Relaxed surfaces of CrN3BaCs (Cmce)

Miller indices refer to the conventional cell with roughly a = 5.8 Å, b = 12.0 Å, c = 14.2 Å. A slab's termination, or an adsorbate's site, needn't be the most stable one. Unless it was free, the lattice is the bulk crystal's, which may come from another functional.

A (001) slab (4 Ba, 4 Cr, 4 Cs and 12 N atoms), relaxed in r2SCAN:
24
Lattice="5.8815 0 0 2.9408 5.8056 0 0 0 28.1757" pbc="T T F"
Cs 2.941 4.413 8.024
N 5.882 3.889 8.311
Ba 2.941 0.651 9.439
N 5.882 1.316 9.461
Cr 5.882 3.004 9.694
N 4.411 3.477 10.656
N 7.352 3.477 10.656
Cr 2.941 3.093 11.625
N 2.941 1.424 11.947
Ba 5.882 0.858 12.149
N 2.941 3.991 13.037
Cs 5.882 4.319 13.164
Cs 2.941 1.486 15.011
N 5.882 1.815 15.139
Ba 2.941 4.947 16.026
N 5.882 4.381 16.229
Cr 5.882 2.712 16.551
N 1.47 2.328 17.52
N 4.412 2.328 17.52
Cr 2.941 2.802 18.482
N 2.941 4.49 18.715
Ba 5.882 5.154 18.736
N 2.941 1.917 19.864
Cs 5.882 1.393 20.151
